Relaxed point defects in MgAl2C2 (P-3m1)

Each is one defect in a periodic cell, named by the atoms that it adds and removes. Nearby atoms may have rearranged, and its site needn't be the most stable one. Unless it was free, the lattice is the bulk crystal's, which may come from another functional.

One C vacancy (Al36C35Mg18, charge -4), loosely relaxed in r2SCAN:
89
Lattice="10.118 0 0 5.059 8.7624 0 0 0 11.5675" pbc="T T T"
Mg 3.354 0.005 0.015
Mg 6.779 0.007 0.017
Mg 10.122 0.01 0.007
Mg 8.441 2.916 0.005
Mg 10.112 5.825 0.016
Mg 5.066 2.881 0.087
Mg 6.775 5.85 0.083
Mg 13.458 5.865 0.088
C 1.71 0.961 1.296
C 8.42 0.968 1.324
C 10.119 3.922 1.279
C 5.059 0.985 1.59
C 3.356 3.884 1.609
C 6.759 3.89 1.595
C 5.062 6.829 1.6
C 8.429 6.811 1.582
C 11.816 6.815 1.589
Al 10.13 1.96 1.969
Al 10.117 7.787 2.036
Al 3.274 1.895 2.076
Al 6.827 1.9 2.085
Al 8.518 4.806 2.075
Al 11.708 4.809 2.08
Al 5.052 4.864 2.071
Al 6.74 7.885 2.074
Al 13.496 7.885 2.08
Al 5.048 0.974 3.737
Al 8.428 6.809 3.737
Al 11.804 6.813 3.737
Al 3.333 3.873 3.755
Al 6.773 3.88 3.754
Al 5.06 6.846 3.756
Al 1.357 1.147 3.905
Al 8.757 1.166 3.88
Al 10.11 3.519 3.912
C 3.368 1.91 4.247
C 6.723 1.928 4.209
C 5.047 4.859 4.22
C 8.443 4.874 4.224
C 11.776 4.884 4.228
C 6.759 7.787 4.231
C 10.111 7.783 4.193
C 13.468 7.791 4.226
Mg 3.284 0.04 5.675
Mg 6.824 0.045 5.669
Mg 5.056 2.893 5.732
Mg 10.119 5.75 5.676
Mg 6.791 5.867 5.722
Mg 13.457 5.857 5.729
Mg 1.739 2.939 5.83
Mg 8.386 2.952 5.831
Mg 5.044 8.71 5.833
C 3.377 3.894 7.341
C 6.758 3.895 7.343
C 5.062 6.828 7.35
C 8.436 6.82 7.349
C 1.722 0.964 7.406
C 5.071 0.978 7.352
C 8.421 0.961 7.403
C 10.127 3.931 7.412
C 11.811 6.817 7.353
Al 10.12 7.788 7.745
Al 3.392 1.933 7.825
Al 6.739 1.937 7.825
Al 10.125 1.95 7.77
Al 5.062 4.871 7.78
Al 8.439 4.884 7.826
Al 11.806 4.881 7.827
Al 6.761 7.787 7.825
Al 13.475 7.782 7.826
Al 1.693 0.974 9.543
Al 5.065 0.966 9.543
Al 8.44 0.974 9.543
Al 3.392 3.902 9.547
Al 6.738 3.903 9.545
Al 10.121 3.897 9.545
Al 5.061 6.803 9.544
Al 8.436 6.819 9.536
Al 11.802 6.817 9.541
C 10.119 1.944 9.94
C 3.388 1.954 9.982
C 6.735 1.953 9.978
C 5.061 4.866 9.991
C 8.412 4.872 9.975
C 11.824 4.869 9.981
C 6.739 7.771 9.978
C 10.116 7.782 10.009
C 13.489 7.771 9.986
Mg 11.802 2.923 11.563

One C vacancy (Al36C35Mg18, charge +2), loosely relaxed in r2SCAN:
89
Lattice="10.118 0 0 5.059 8.7624 0 0 0 11.5675" pbc="T T T"
C 5.064 6.816 1.55
C 1.687 0.975 1.605
C 5.063 0.977 1.578
C 8.438 0.975 1.603
C 3.381 3.899 1.552
C 6.746 3.899 1.551
C 10.121 3.895 1.611
C 8.439 6.818 1.572
C 11.807 6.817 1.578
Al 10.119 1.947 1.861
Al 3.385 1.961 2.014
Al 6.732 1.961 2.015
Al 5.06 4.869 2.009
Al 8.412 4.875 2.02
Al 11.825 4.872 2.017
Al 6.744 7.766 2.018
Al 10.117 7.788 2.034
Al 13.496 7.767 2.013
Al 1.74 0.945 3.714
Al 8.386 0.948 3.714
Al 3.389 3.906 3.743
Al 6.736 3.909 3.742
Al 10.12 3.955 3.714
Al 5.065 6.8 3.742
Al 5.062 0.959 3.759
Al 8.437 6.82 3.763
Al 11.798 6.825 3.759
C 3.359 1.967 4.234
C 6.755 1.968 4.231
C 11.812 4.848 4.23
C 5.058 4.866 4.217
C 8.426 4.854 4.216
C 6.729 7.789 4.217
C 10.115 7.784 4.232
C 13.514 7.789 4.232
Mg 5.061 2.926 5.806
Mg 3.382 5.839 5.805
Mg 6.738 5.838 5.806
Mg 10.118 5.846 5.809
Mg 8.433 8.759 5.81
Mg 11.806 8.759 5.814
Mg 1.817 2.993 5.853
Mg 8.301 2.993 5.858
Mg 5.055 8.612 5.862
C 1.69 0.975 7.327
C 8.433 0.975 7.33
C 10.121 3.893 7.326
C 5.063 0.97 7.359
C 3.372 3.894 7.354
C 6.752 3.895 7.354
C 5.063 6.816 7.355
C 8.436 6.819 7.356
C 11.806 6.819 7.357
Al 3.38 1.934 7.828
Al 6.737 1.934 7.831
Al 10.117 1.944 7.775
Al 5.057 4.864 7.817
Al 8.438 4.878 7.827
Al 11.796 4.878 7.826
Al 6.756 7.787 7.829
Al 10.117 7.785 7.821
Al 13.478 7.786 7.832
Al 1.675 0.978 9.545
Al 5.059 0.973 9.544
Al 8.444 0.979 9.547
Al 3.379 3.895 9.524
Al 6.74 3.895 9.526
Al 10.118 3.882 9.545
Al 5.06 6.81 9.527
Al 8.435 6.815 9.545
Al 11.801 6.812 9.544
C 3.363 1.942 10.004
C 6.747 1.942 10.006
C 10.115 1.944 10.023
C 5.056 4.865 9.995
C 8.428 4.86 10.005
C 11.8 4.857 10.006
C 6.741 7.786 10.004
C 10.115 7.786 10.019
C 13.487 7.786 10.002
Mg 1.742 2.95 11.518
Mg 5.058 2.933 11.542
Mg 8.375 2.952 11.52
Mg 3.382 5.834 11.544
Mg 6.737 5.834 11.548
Mg 5.061 8.696 11.517
Mg 10.113 5.866 11.552
Mg 8.454 8.744 11.553
Mg 11.781 8.749 11.554
